Relaxed structures from a DFT study of the etch step (*O)2Si(OH)2 + HCOOH(g) → (*O)Si(OCHO)(OH)2 + *OH (HCOOH breaking the Si-O back bond; once the site has reacted with 1 H2O) on α-cristobalite SiO2(101) with 4.9 single silanols per nm²

They can include metastable forms, forms that only their symmetry keeps from distorting, and reference structures, such as a clean host or a free molecule. Many lattices were held, and may come from another functional. Learned potentials proposed many of the starting structures, and made any amorphous part.

A slab (1 C, 20 H, 67 O and 32 Si atoms), relaxed in r2SCAN+rVV10 with the first 40 atoms held:
120
Lattice="12.8567 0 0 -2.0524 12.6918 0 0 0 25" pbc="T T F"
H 7.08 2.814 6
H 3.353 5.987 6
H -0.375 9.16 6
H 8.755 12.333 6
H 1.73 0.184 6.474
H 10.859 3.357 6.474
H 7.132 6.53 6.474
H 3.405 9.703 6.474
O 5.86 1.102 7.332
O 2.133 4.275 7.332
O 11.262 7.448 7.332
O 7.535 10.621 7.332
Si 6.589 2.542 7.355
Si 2.862 5.715 7.355
Si -0.866 8.888 7.355
Si 8.264 12.061 7.355
Si 2.254 0.295 7.843
O 9.267 0.518 7.774
Si 11.383 3.467 7.843
O 5.539 3.691 7.774
Si 7.656 6.64 7.843
O 1.812 6.864 7.774
Si 3.929 9.813 7.843
O 10.941 10.037 7.774
O 0 2.816 7.898
O 9.129 5.989 7.898
O 5.402 9.162 7.898
O 1.675 12.335 7.898
Si 5.232 0.017 8.345
O 2.383 1.84 8.29
Si 1.505 3.19 8.345
O 11.512 5.013 8.29
Si 10.634 6.363 8.345
O 7.785 8.186 8.29
Si 6.907 9.536 8.345
O 4.058 11.358 8.29
O 7.806 2.577 8.414
O 4.078 5.75 8.414
O 0.351 8.923 8.414
O 9.481 12.096 8.414
Si 5.381 4.896 8.848
Si 9.102 1.718 8.856
O 10.407 2.669 8.87
O 6.681 5.852 8.862
Si 1.65 8.064 8.852
O 2.952 9.022 8.863
Si 10.782 11.237 8.855
O -0.773 12.195 8.865
O 5.25 0.643 9.834
O 1.511 3.816 9.833
O 10.648 7.03 9.814
O 6.972 10.186 9.814
O 5.212 4.32 10.344
O 1.455 7.477 10.342
O 8.873 1.133 10.361
O 10.602 10.667 10.355
H 5.277 11.925 10.96
O 9.11 5.465 11.239
O 5.481 8.524 11.238
Si 6.243 9.946 11.229
Si 4.554 0.548 11.29
O -0.054 2.246 11.26
Si 0.799 3.624 11.265
Si 9.951 6.85 11.253
O 1.782 11.802 11.417
O 3.483 1.746 11.506
O 5.127 11.107 11.451
O -0.178 4.879 11.552
O 8.968 8.09 11.569
Si 9.348 1.451 11.887
Si 5.66 4.569 11.881
Si 1.925 7.73 11.874
Si 11.059 10.926 11.892
O 9.527 3.031 12.136
O 3.393 7.111 12.127
O 10.784 0.782 12.186
O 7.123 3.948 12.171
O 5.79 6.133 12.241
O 2.042 9.304 12.191
O -0.323 10.343 12.169
O -1.718 12.506 12.215
O 5.723 0.806 12.363
Si 12.342 1.17 12.389
O 1.922 3.611 12.434
Si 8.664 4.381 12.363
O 11.11 6.843 12.384
Si 4.938 7.496 12.378
O 7.373 10.036 12.386
Si 1.232 10.678 12.455
Si 3.307 2.82 12.721
Si -0.417 5.981 12.72
Si 8.709 9.185 12.742
O 4.557 3.839 12.798
O 0.857 6.972 12.83
O 9.983 10.177 12.842
O 8.3 0.752 12.909
Si 6.794 0.576 13.541
H 4.788 11.055 13.614
O 8.936 5.007 13.839
O 5.119 8.182 13.836
O -0.282 1.816 13.867
O 1.418 11.183 13.98
H 9.86 4.998 14.134
O -0.78 5.237 14.124
O 8.354 8.437 14.143
H 7.419 12.319 14.102
O 3.112 2.093 14.158
H 6.022 8.27 14.171
O 4.57 11.788 14.203
H 0.584 1.662 14.265
H -0.338 4.403 14.319
H 8.751 7.575 14.312
H 2.323 11.293 14.302
O 6.448 1.677 14.673
H 3.918 1.898 14.652
O 7.832 11.852 14.858
H 7.067 1.648 15.418
C 7.406 12.406 15.986
O 8.699 0.65 16.072
H 7.845 11.893 16.853

A slab (1 C, 20 H, 67 O and 32 Si atoms), relaxed in r2SCAN+rVV10 with the first 40 atoms held:
120
Lattice="12.8567 0 0 -2.0524 12.6918 0 0 0 25" pbc="T T F"
H 7.08 2.814 6
H 3.353 5.987 6
H -0.375 9.16 6
H 8.755 12.333 6
H 1.73 0.184 6.474
H 10.859 3.357 6.474
H 7.132 6.53 6.474
H 3.405 9.703 6.474
O 5.86 1.102 7.332
O 2.133 4.275 7.332
O 11.262 7.448 7.332
O 7.535 10.621 7.332
Si 6.589 2.542 7.355
Si 2.862 5.715 7.355
Si -0.866 8.888 7.355
Si 8.264 12.061 7.355
Si 2.254 0.295 7.843
O 9.267 0.518 7.774
Si 11.383 3.467 7.843
O 5.539 3.691 7.774
Si 7.656 6.64 7.843
O 1.812 6.864 7.774
Si 3.929 9.813 7.843
O 10.941 10.037 7.774
O 0 2.816 7.898
O 9.129 5.989 7.898
O 5.402 9.162 7.898
O 1.675 12.335 7.898
Si 5.232 0.017 8.345
O 2.383 1.84 8.29
Si 1.505 3.19 8.345
O 11.512 5.013 8.29
Si 10.634 6.363 8.345
O 7.785 8.186 8.29
Si 6.907 9.536 8.345
O 4.058 11.358 8.29
O 7.806 2.577 8.414
O 4.078 5.75 8.414
O 0.351 8.923 8.414
O 9.481 12.096 8.414
Si 5.38 4.892 8.849
Si 10.78 11.24 8.848
Si 9.1 1.713 8.851
O 10.405 2.666 8.867
O 6.68 5.849 8.862
Si 1.651 8.065 8.858
O 2.954 9.021 8.862
O -0.771 12.193 8.865
O 5.272 0.656 9.825
O 1.527 3.855 9.814
O 10.641 7.033 9.815
O 6.974 10.157 9.827
O 8.878 1.084 10.342
O 5.213 4.293 10.338
O 10.571 10.681 10.345
O 1.464 7.499 10.358
H 5.409 12.07 10.936
O -0.031 2.302 11.229
Si 0.822 3.678 11.248
Si 4.691 0.587 11.33
O 9.033 5.6 11.304
Si 9.944 6.934 11.261
Si 6.24 10.04 11.26
O 5.436 8.649 11.376
O 5.198 11.264 11.423
O -0.163 4.926 11.54
O 1.92 11.85 11.528
O 3.609 1.777 11.555
O 9.013 8.217 11.554
Si 9.361 1.505 11.84
Si -1.763 10.984 11.849
O 9.552 3.11 11.904
Si 5.657 4.596 11.867
Si 1.927 7.761 11.895
O -0.286 10.387 12.039
O 5.795 6.176 12.131
O -1.685 12.567 12.148
O 10.808 0.869 12.19
O 7.117 3.973 12.191
O 3.388 7.13 12.159
O 2.036 9.328 12.231
O 5.953 0.877 12.3
Si 8.665 4.397 12.315
Si 12.375 1.226 12.357
O 1.956 3.659 12.401
O 11.104 6.884 12.391
Si 4.933 7.514 12.422
O 7.396 10.136 12.406
Si 1.243 10.716 12.473
Si 3.327 2.859 12.737
Si -0.421 6.016 12.711
Si 8.748 9.302 12.731
O 4.569 3.898 12.834
O 0.849 7.002 12.846
O 10.035 10.275 12.856
O 8.347 0.972 12.977
Si 6.749 0.608 13.695
O -0.21 1.853 13.838
O 8.984 4.8 13.866
O 5.132 8.006 13.95
O 1.271 11.195 14.01
H 6.1 11.604 14.032
H 9.927 4.913 14.075
O -0.809 5.248 14.103
O 8.407 8.577 14.15
H 0.701 1.777 14.159
O 3.054 2.131 14.158
H 6.036 8.183 14.241
H 1.981 11.83 14.233
H -0.34 4.43 14.304
H 9.113 1.303 14.356
O 5.294 11.954 14.428
H 3.782 1.549 14.463
H 9.076 8.007 14.54
O 5.247 0.447 14.582
O 7.003 2.121 14.721
O 9.199 1.918 15.167
C 8.054 2.475 15.302
H 5.419 0.116 15.471
H 8.005 3.31 16.001

A slab (1 C, 20 H, 67 O and 32 Si atoms), relaxed in r2SCAN+rVV10 with the first 40 atoms held:
120
Lattice="12.8567 0 0 -2.0524 12.6918 0 0 0 25" pbc="T T F"
H 7.08 2.814 6
H 3.353 5.987 6
H -0.375 9.16 6
H 8.755 12.333 6
H 1.73 0.184 6.474
H 10.859 3.357 6.474
H 7.132 6.53 6.474
H 3.405 9.703 6.474
O 5.86 1.102 7.332
O 2.133 4.275 7.332
O 11.262 7.448 7.332
O 7.535 10.621 7.332
Si 6.589 2.542 7.355
Si 2.862 5.715 7.355
Si -0.866 8.888 7.355
Si 8.264 12.061 7.355
Si 2.254 0.295 7.843
O 9.267 0.518 7.774
Si 11.383 3.467 7.843
O 5.539 3.691 7.774
Si 7.656 6.64 7.843
O 1.812 6.864 7.774
Si 3.929 9.813 7.843
O 10.941 10.037 7.774
O 0 2.816 7.898
O 9.129 5.989 7.898
O 5.402 9.162 7.898
O 1.675 12.335 7.898
Si 5.232 0.017 8.345
O 2.383 1.84 8.29
Si 1.505 3.19 8.345
O 11.512 5.013 8.29
Si 10.634 6.363 8.345
O 7.785 8.186 8.29
Si 6.907 9.536 8.345
O 4.058 11.358 8.29
O 7.806 2.577 8.414
O 4.078 5.75 8.414
O 0.351 8.923 8.414
O 9.481 12.096 8.414
Si 9.111 1.721 8.838
Si 10.774 11.238 8.844
O 10.408 2.682 8.867
Si 5.379 4.893 8.853
O 6.682 5.847 8.865
Si 1.65 8.062 8.855
O 2.95 9.023 8.865
O -0.771 12.185 8.867
O 1.543 3.902 9.785
O 10.664 7.002 9.826
O 6.924 10.163 9.832
O 5.228 0.577 9.884
O 8.955 1.109 10.323
O 5.216 4.292 10.347
O 1.463 7.461 10.342
O 10.499 10.664 10.323
O 0.254 2.145 11.186
Si 0.891 3.63 11.224
Si 4.535 0.443 11.34
O 9.177 5.384 11.256
Si 9.994 6.782 11.272
O 5.517 8.446 11.251
Si 6.258 9.883 11.277
O 1.751 11.708 11.479
O 3.493 1.669 11.565
O -0.213 4.756 11.567
O 9.006 8.007 11.608
O 5.156 11.01 11.667
Si 9.559 1.363 11.798
Si 11.084 10.83 11.819
H 5.536 11.9 11.795
Si 5.714 4.486 11.878
Si 1.95 7.648 11.878
O -0.341 10.094 11.877
O 11.039 0.775 12.019
O 9.624 2.939 12.135
O 7.185 3.86 12.124
O 3.424 7.032 12.099
O -1.53 12.387 12.192
Si 12.588 1.098 12.313
O 2.061 3.761 12.331
Si 8.729 4.269 12.345
O 5.818 6.044 12.267
O 2.047 9.209 12.269
O 11.151 6.769 12.405
Si 4.966 7.414 12.382
O 7.431 9.952 12.392
Si 1.124 10.528 12.409
O 5.629 0.616 12.548
O 8.546 0.508 12.737
Si 3.315 2.818 12.71
Si -0.395 5.878 12.729
O 4.669 3.692 12.828
O 0.901 6.838 12.815
Si 8.768 9.128 12.757
O 10.038 10.129 12.836
H 4.981 11.103 13.631
H 8.833 0.39 13.665
O -0.057 1.773 13.779
O 8.964 4.828 13.858
O 5.123 8.071 13.855
O 0.967 10.983 13.946
Si 6.059 0.351 14.067
H 0.863 1.793 14.096
O 2.866 2.176 14.134
H 9.895 4.871 14.132
O -0.758 5.141 14.14
H 6.02 8.17 14.201
O 8.435 8.434 14.19
H -0.354 4.28 14.307
H 1.539 11.67 14.318
O 4.804 11.691 14.386
H 8.984 7.7 14.48
H 3.465 1.539 14.563
O 6.753 1.709 14.72
O 4.641 0.291 14.945
O 8.906 1.277 15.264
C 7.935 1.99 15.277
H 7.911 2.979 15.75
H 4.746 0.043 15.87

A slab (1 C, 20 H, 67 O and 32 Si atoms), relaxed in r2SCAN+rVV10 with the first 40 atoms held:
120
Lattice="12.8567 0 0 -2.0524 12.6918 0 0 0 25" pbc="T T F"
H 7.08 2.814 6
H 3.353 5.987 6
H -0.375 9.16 6
H 8.755 12.333 6
H 1.73 0.184 6.474
H 10.859 3.357 6.474
H 7.132 6.53 6.474
H 3.405 9.703 6.474
O 5.86 1.102 7.332
O 2.133 4.275 7.332
O 11.262 7.448 7.332
O 7.535 10.621 7.332
Si 6.589 2.542 7.355
Si 2.862 5.715 7.355
Si -0.866 8.888 7.355
Si 8.264 12.061 7.355
Si 2.254 0.295 7.843
O 9.267 0.518 7.774
Si 11.383 3.467 7.843
O 5.539 3.691 7.774
Si 7.656 6.64 7.843
O 1.812 6.864 7.774
Si 3.929 9.813 7.843
O 10.941 10.037 7.774
O 0 2.816 7.898
O 9.129 5.989 7.898
O 5.402 9.162 7.898
O 1.675 12.335 7.898
Si 5.232 0.017 8.345
O 2.383 1.84 8.29
Si 1.505 3.19 8.345
O 11.512 5.013 8.29
Si 10.634 6.363 8.345
O 7.785 8.186 8.29
Si 6.907 9.536 8.345
O 4.058 11.358 8.29
O 7.806 2.577 8.414
O 4.078 5.75 8.414
O 0.351 8.923 8.414
O 9.481 12.096 8.414
Si 5.371 4.89 8.849
Si 9.106 1.721 8.853
O 10.41 2.675 8.864
O 6.681 5.837 8.868
Si 1.652 8.067 8.853
O 2.957 9.028 8.875
Si 10.782 11.238 8.853
O -0.77 12.192 8.866
O 5.289 0.669 9.817
O 1.506 3.826 9.829
O 10.68 6.981 9.835
O 6.899 10.15 9.836
O 5.098 4.298 10.33
O 10.603 10.652 10.347
O 8.918 1.157 10.351
O 1.473 7.511 10.356
O 9.177 5.334 11.218
O 5.691 8.242 11.212
Si 4.616 0.438 11.254
O 0.094 2.173 11.302
Si 0.871 3.595 11.294
Si 10.012 6.725 11.281
Si 6.276 9.759 11.275
O 1.95 11.629 11.272
H 4.181 10.493 11.388
O 3.442 1.525 11.504
O 9.012 7.954 11.603
O -0.129 4.799 11.663
O 5.056 10.76 11.697
Si 5.647 4.377 11.846
Si 9.404 1.356 11.88
O 7.135 3.761 11.911
Si 1.977 7.693 11.886
Si -1.758 10.865 11.876
O 10.867 0.723 12.112
O 3.452 7.067 12.071
O -0.256 10.294 12.08
O 9.526 2.921 12.293
Si 8.625 4.269 12.31
O 2.125 9.261 12.287
O -1.655 12.429 12.252
O 5.715 0.691 12.396
Si 12.405 1.104 12.396
O 2.077 3.601 12.382
O 5.748 5.891 12.379
O 11.148 6.705 12.431
Si 5.014 7.327 12.381
O 7.447 9.939 12.372
Si 1.286 10.638 12.385
Si 3.312 2.618 12.702
Si 8.775 9.081 12.745
O 8.364 0.558 12.817
O 4.679 3.497 12.815
Si -0.338 5.921 12.827
O 0.911 6.954 12.832
O 10.06 10.068 12.829
Si 6.897 0.516 13.479
O 8.648 4.994 13.757
O 5.183 8.072 13.812
O 1.445 11.364 13.839
O 12.553 1.712 13.896
H 4.927 11.05 13.914
H 3.14 0.905 14.145
O 2.988 1.861 14.106
H 0.593 1.919 14.193
H 6.081 8.139 14.167
O 8.427 8.362 14.163
H 2.332 11.343 14.23
H 6.145 2.45 14.318
O -0.405 5.303 14.307
H 8.778 7.474 14.301
O 4.598 11.852 14.341
O 6.807 1.779 14.525
H 9.148 4.519 14.458
H 11.739 4.717 14.604
H 8.46 2.059 15.33
O 10.288 3.674 15.363
O 9.285 1.683 15.725
C 10.298 2.514 15.741
H 11.193 2.039 16.153

A slab (1 C, 20 H, 67 O and 32 Si atoms), relaxed in r2SCAN+rVV10 with the first 40 atoms held:
120
Lattice="12.8567 0 0 -2.0524 12.6918 0 0 0 25" pbc="T T F"
H 7.08 2.814 6
H 3.353 5.987 6
H -0.375 9.16 6
H 8.755 12.333 6
H 1.73 0.184 6.474
H 10.859 3.357 6.474
H 7.132 6.53 6.474
H 3.405 9.703 6.474
O 5.86 1.102 7.332
O 2.133 4.275 7.332
O 11.262 7.448 7.332
O 7.535 10.621 7.332
Si 6.589 2.542 7.355
Si 2.862 5.715 7.355
Si -0.866 8.888 7.355
Si 8.264 12.061 7.355
Si 2.254 0.295 7.843
O 9.267 0.518 7.774
Si 11.383 3.467 7.843
O 5.539 3.691 7.774
Si 7.656 6.64 7.843
O 1.812 6.864 7.774
Si 3.929 9.813 7.843
O 10.941 10.037 7.774
O 0 2.816 7.898
O 9.129 5.989 7.898
O 5.402 9.162 7.898
O 1.675 12.335 7.898
Si 5.232 0.017 8.345
O 2.383 1.84 8.29
Si 1.505 3.19 8.345
O 11.512 5.013 8.29
Si 10.634 6.363 8.345
O 7.785 8.186 8.29
Si 6.907 9.536 8.345
O 4.058 11.358 8.29
O 7.806 2.577 8.414
O 4.078 5.75 8.414
O 0.351 8.923 8.414
O 9.481 12.096 8.414
Si 5.37 4.891 8.848
Si 9.106 1.722 8.851
O 10.41 2.674 8.869
O 6.68 5.838 8.868
Si 1.653 8.067 8.854
O 2.955 9.024 8.862
Si 10.781 11.236 8.855
O -0.772 12.193 8.865
O 5.309 0.648 9.83
O 1.494 3.828 9.828
O 10.677 6.992 9.83
O 6.949 10.156 9.83
O 5.096 4.304 10.329
O 8.902 1.153 10.354
O 1.474 7.516 10.358
O 10.594 10.656 10.35
H 5.251 11.791 11.05
Si 4.572 0.464 11.249
O 9.122 5.389 11.199
O 0.056 2.207 11.313
Si 0.845 3.624 11.291
Si 9.985 6.763 11.268
O 5.572 8.389 11.262
Si 6.267 9.851 11.263
O 1.809 11.707 11.259
O 3.464 1.624 11.464
O 5.113 10.967 11.533
O -0.154 4.837 11.64
O 8.998 8.005 11.573
Si 5.624 4.446 11.848
Si 9.378 1.414 11.886
Si 1.943 7.732 11.896
Si 11.067 10.886 11.885
O 7.104 3.812 11.953
O 10.828 0.769 12.149
O 3.408 7.097 12.132
O -0.3 10.311 12.122
O -1.697 12.457 12.238
O 9.508 2.985 12.254
Si 8.6 4.328 12.306
O 5.737 5.981 12.314
O 2.075 9.297 12.286
O 5.673 0.681 12.405
Si 12.378 1.135 12.408
O 2.043 3.639 12.386
O 11.105 6.722 12.431
Si 4.966 7.401 12.405
O 7.416 9.954 12.397
Si 1.248 10.675 12.384
Si 3.301 2.679 12.69
Si 8.75 9.098 12.745
O 8.304 0.657 12.819
O 4.648 3.589 12.831
Si -0.372 5.947 12.815
O 0.862 6.992 12.83
O 10.019 10.104 12.84
Si 6.846 0.584 13.509
O 8.662 5.054 13.751
O 1.433 11.405 13.837
O 12.544 1.73 13.911
O 5.172 8.084 13.862
H 4.981 11.127 14.01
H 3.156 0.933 14.107
O 2.991 1.887 14.077
O 8.417 8.342 14.146
H 0.587 1.939 14.198
H 6.082 8.142 14.188
H 2.31 11.336 14.241
H 6.079 2.537 14.287
O -0.435 5.308 14.287
H 8.758 7.445 14.255
O 4.612 11.931 14.397
O 6.714 1.853 14.536
H 9.138 4.561 14.456
H 11.714 4.713 14.576
H 8.369 2.119 15.394
O 10.245 3.668 15.357
O 9.187 1.719 15.778
C 10.229 2.515 15.754
H 11.119 2.015 16.146

A slab (1 C, 20 H, 67 O and 32 Si atoms), relaxed in r2SCAN+rVV10 with the first 40 atoms held:
120
Lattice="12.8567 0 0 -2.0524 12.6918 0 0 0 25" pbc="T T F"
H 7.08 2.814 6
H 3.353 5.987 6
H -0.375 9.16 6
H 8.755 12.333 6
H 1.73 0.184 6.474
H 10.859 3.357 6.474
H 7.132 6.53 6.474
H 3.405 9.703 6.474
O 5.86 1.102 7.332
O 2.133 4.275 7.332
O 11.262 7.448 7.332
O 7.535 10.621 7.332
Si 6.589 2.542 7.355
Si 2.862 5.715 7.355
Si -0.866 8.888 7.355
Si 8.264 12.061 7.355
Si 2.254 0.295 7.843
O 9.267 0.518 7.774
Si 11.383 3.467 7.843
O 5.539 3.691 7.774
Si 7.656 6.64 7.843
O 1.812 6.864 7.774
Si 3.929 9.813 7.843
O 10.941 10.037 7.774
O 0 2.816 7.898
O 9.129 5.989 7.898
O 5.402 9.162 7.898
O 1.675 12.335 7.898
Si 5.232 0.017 8.345
O 2.383 1.84 8.29
Si 1.505 3.19 8.345
O 11.512 5.013 8.29
Si 10.634 6.363 8.345
O 7.785 8.186 8.29
Si 6.907 9.536 8.345
O 4.058 11.358 8.29
O 7.806 2.577 8.414
O 4.078 5.75 8.414
O 0.351 8.923 8.414
O 9.481 12.096 8.414
Si 9.103 1.718 8.856
O 10.407 2.672 8.866
Si 5.379 4.892 8.857
O 6.683 5.843 8.865
Si 1.65 8.067 8.853
O 2.957 9.015 8.866
Si 10.783 11.241 8.851
O -0.771 12.196 8.866
O 5.26 0.693 9.804
O 1.525 3.833 9.822
O 10.655 7.001 9.826
O 6.913 10.156 9.832
O 8.904 1.154 10.363
O 5.194 4.326 10.366
O 1.42 7.511 10.351
O 10.61 10.678 10.355
Si 4.598 0.472 11.246
O 0.014 2.193 11.223
O 9.117 5.405 11.244
Si 0.827 3.596 11.25
Si 9.968 6.788 11.263
O 5.686 8.31 11.275
Si 6.261 9.834 11.272
O 1.906 11.681 11.305
O 3.436 1.58 11.5
O 5.074 10.891 11.543
O -0.181 4.814 11.568
O 8.983 8.021 11.589
Si 9.379 1.409 11.885
Si 5.627 4.459 11.92
Si 1.93 7.694 11.879
Si -1.761 10.917 11.883
O 3.408 7.071 12.025
O -0.27 10.354 12.123
O 10.829 0.765 12.177
O 9.535 2.987 12.201
O 7.116 3.866 12.183
O 2.051 9.246 12.307
O -1.684 12.485 12.261
O 5.726 0.774 12.352
Si 12.382 1.16 12.381
O 1.982 3.601 12.389
Si 8.657 4.331 12.37
O 5.706 5.98 12.433
O 11.126 6.778 12.395
Si 4.943 7.405 12.401
O 7.437 9.998 12.39
Si 1.285 10.662 12.409
H 4.734 10.92 12.454
Si 3.265 2.662 12.699
Si -0.401 5.916 12.736
Si 8.769 9.142 12.739
O 4.591 3.592 12.819
O 0.881 6.9 12.83
O 10.052 10.123 12.829
O 8.352 0.679 12.914
Si 6.827 0.591 13.504
O -0.235 1.867 13.832
O 8.882 4.986 13.846
O 4.966 8.156 13.835
O 1.486 11.352 13.876
O 2.9 1.904 14.094
O -0.752 5.17 14.142
O 4.501 11.794 14.103
H 7.508 12.157 14.087
H 3.223 1.001 14.22
H 0.673 1.807 14.167
H 9.793 4.961 14.174
H 5.803 8.406 14.243
O 8.48 8.439 14.179
H 2.394 11.318 14.218
H -0.4 4.281 14.273
H 8.744 7.518 14.292
H 6.447 2.593 14.424
O 6.619 1.682 14.678
H 5.182 11.345 14.669
O 8.134 11.809 14.758
O 6.387 10.58 15.496
C 7.554 10.914 15.534
H 8.274 10.487 16.242

A slab (1 C, 20 H, 67 O and 32 Si atoms), relaxed in r2SCAN+rVV10 with the first 40 atoms held:
120
Lattice="12.8567 0 0 -2.0524 12.6918 0 0 0 25" pbc="T T F"
H 7.08 2.814 6
H 3.353 5.987 6
H -0.375 9.16 6
H 8.755 12.333 6
H 1.73 0.184 6.474
H 10.859 3.357 6.474
H 7.132 6.53 6.474
H 3.405 9.703 6.474
O 5.86 1.102 7.332
O 2.133 4.275 7.332
O 11.262 7.448 7.332
O 7.535 10.621 7.332
Si 6.589 2.542 7.355
Si 2.862 5.715 7.355
Si -0.866 8.888 7.355
Si 8.264 12.061 7.355
Si 2.254 0.295 7.843
O 9.267 0.518 7.774
Si 11.383 3.467 7.843
O 5.539 3.691 7.774
Si 7.656 6.64 7.843
O 1.812 6.864 7.774
Si 3.929 9.813 7.843
O 10.941 10.037 7.774
O 0 2.816 7.898
O 9.129 5.989 7.898
O 5.402 9.162 7.898
O 1.675 12.335 7.898
Si 5.232 0.017 8.345
O 2.383 1.84 8.29
Si 1.505 3.19 8.345
O 11.512 5.013 8.29
Si 10.634 6.363 8.345
O 7.785 8.186 8.29
Si 6.907 9.536 8.345
O 4.058 11.358 8.29
O 7.806 2.577 8.414
O 4.078 5.75 8.414
O 0.351 8.923 8.414
O 9.481 12.096 8.414
Si 5.381 4.896 8.847
Si 9.106 1.719 8.853
O 10.407 2.673 8.867
O 6.68 5.852 8.862
Si 1.65 8.065 8.852
O 2.952 9.022 8.863
Si 10.78 11.236 8.854
O -0.773 12.192 8.865
O 5.249 0.623 9.848
O 1.508 3.818 9.832
O 10.653 7.035 9.811
O 6.96 10.181 9.818
O 5.207 4.314 10.34
O 1.456 7.476 10.342
O 10.579 10.659 10.348
O 8.903 1.128 10.353
H 5.274 11.919 11.018
O 9.086 5.492 11.226
Si 9.948 6.862 11.246
O 5.47 8.504 11.232
Si 6.232 9.926 11.232
Si 4.521 0.513 11.291
O -0.041 2.243 11.274
Si 0.802 3.626 11.267
O 1.715 11.78 11.379
O 3.476 1.734 11.503
O 5.107 11.08 11.468
O -0.179 4.877 11.556
O 8.976 8.11 11.557
Si 9.364 1.48 11.877
Si 5.668 4.552 11.874
Si 1.921 7.724 11.875
Si 11.034 10.917 11.884
O 9.572 3.066 12.082
O 7.134 3.932 12.147
O 3.387 7.103 12.133
O -0.359 10.299 12.147
O 10.787 0.797 12.212
O 5.787 6.115 12.242
O 2.033 9.299 12.199
O -1.717 12.496 12.198
Si 8.673 4.385 12.338
O 5.645 0.693 12.425
Si 12.349 1.163 12.397
O 1.934 3.622 12.427
O 11.102 6.838 12.382
Si 4.936 7.479 12.378
O 7.349 10.014 12.397
Si 1.189 10.658 12.431
Si 3.308 2.812 12.716
Si -0.425 5.98 12.72
Si 8.697 9.183 12.745
O 4.576 3.808 12.796
O 0.85 6.97 12.829
O 8.24 0.878 12.854
O 9.955 10.195 12.851
Si 6.8 0.611 13.539
H 4.847 11.117 13.507
O 8.93 4.995 13.823
O 5.125 8.163 13.836
O -0.247 1.778 13.884
O 1.347 11.186 13.954
H 9.843 4.952 14.145
O -0.787 5.245 14.129
O 8.352 8.418 14.138
H 0.649 1.676 14.232
O 3.091 2.091 14.154
H 6.029 8.228 14.176
O 4.764 11.791 14.201
H 8.781 7.575 14.32
H 2.23 11.206 14.338
H -0.312 4.438 14.355
O 6.408 1.665 14.696
H 3.889 1.877 14.651
H 6.346 11.63 15.049
H 7.101 1.731 15.373
O 7.286 11.629 15.361
C 9.648 0.141 15.807
O 8.894 1.088 15.879
H 10.703 0.186 16.114

A slab (1 C, 20 H, 67 O and 32 Si atoms), relaxed in r2SCAN+rVV10 with the first 40 atoms held:
120
Lattice="12.8567 0 0 -2.0524 12.6918 0 0 0 25" pbc="T T F"
H 7.08 2.814 6
H 3.353 5.987 6
H -0.375 9.16 6
H 8.755 12.333 6
H 1.73 0.184 6.474
H 10.859 3.357 6.474
H 7.132 6.53 6.474
H 3.405 9.703 6.474
O 5.86 1.102 7.332
O 2.133 4.275 7.332
O 11.262 7.448 7.332
O 7.535 10.621 7.332
Si 6.589 2.542 7.355
Si 2.862 5.715 7.355
Si -0.866 8.888 7.355
Si 8.264 12.061 7.355
Si 2.254 0.295 7.843
O 9.267 0.518 7.774
Si 11.383 3.467 7.843
O 5.539 3.691 7.774
Si 7.656 6.64 7.843
O 1.812 6.864 7.774
Si 3.929 9.813 7.843
O 10.941 10.037 7.774
O 0 2.816 7.898
O 9.129 5.989 7.898
O 5.402 9.162 7.898
O 1.675 12.335 7.898
Si 5.232 0.017 8.345
O 2.383 1.84 8.29
Si 1.505 3.19 8.345
O 11.512 5.013 8.29
Si 10.634 6.363 8.345
O 7.785 8.186 8.29
Si 6.907 9.536 8.345
O 4.058 11.358 8.29
O 7.806 2.577 8.414
O 4.078 5.75 8.414
O 0.351 8.923 8.414
O 9.481 12.096 8.414
Si 9.108 1.72 8.845
Si 5.373 4.892 8.848
Si 10.777 11.237 8.85
O 10.408 2.677 8.867
O 6.68 5.842 8.866
Si 1.653 8.065 8.852
O 2.954 9.024 8.865
O -0.774 12.19 8.865
O 1.517 3.873 9.807
O 10.684 7.015 9.819
O 6.923 10.159 9.835
O 5.273 0.611 9.85
O 8.946 1.127 10.344
O 5.136 4.296 10.33
O 10.552 10.654 10.339
O 1.476 7.492 10.352
Si 4.489 0.435 11.248
O 9.105 5.481 11.229
O 1.639 11.716 11.24
O 0.208 2.205 11.31
Si 0.91 3.663 11.283
Si 10.002 6.826 11.265
O 5.537 8.44 11.281
Si 6.238 9.898 11.278
O 3.473 1.687 11.421
O -0.147 4.828 11.631
O 9.039 8.085 11.568
O 5.104 11.01 11.613
H 5.382 11.936 11.569
Si 9.523 1.463 11.819
Si 5.687 4.45 11.842
Si 1.954 7.709 11.886
Si 11.061 10.864 11.859
O 7.17 3.825 11.958
O 10.968 0.803 12.065
O 9.636 3.048 12.087
O 3.42 7.086 12.134
O -0.356 10.157 12.058
O -1.581 12.428 12.196
Si 8.673 4.337 12.283
O 5.776 5.999 12.275
O 2.062 9.282 12.257
Si 1.167 10.618 12.329
Si 12.517 1.122 12.38
O 2.12 3.743 12.36
O 11.139 6.766 12.41
Si 4.978 7.402 12.403
O 7.404 9.994 12.405
O 5.498 0.553 12.521
Si 3.343 2.731 12.661
Si 8.744 9.153 12.748
O 8.49 0.748 12.837
O 4.718 3.585 12.823
Si -0.366 5.948 12.795
O 0.884 6.972 12.841
O 9.992 10.181 12.864
H 3.653 12.455 13.041
O 8.832 4.969 13.766
O 1.372 11.367 13.772
O -0.189 1.678 13.897
O 5.187 8.037 13.882
O 2.945 1.939 14.029
H 3.31 1.051 14.143
H 6.273 2.291 14.059
O 8.411 8.386 14.145
H 0.717 1.847 14.196
H 6.098 8.078 14.203
H 5.399 11.283 14.25
Si 7.89 0.787 14.335
O -0.48 5.294 14.265
H 8.855 7.547 14.315
H 11.721 4.606 14.426
H 8.988 4.309 14.462
H 1.417 10.813 14.557
O 5.02 12.101 14.593
O 6.994 2.078 14.667
O 9.961 2.906 15.209
O 9.174 0.797 15.411
C 10.036 1.782 15.645
H 10.85 1.447 16.3
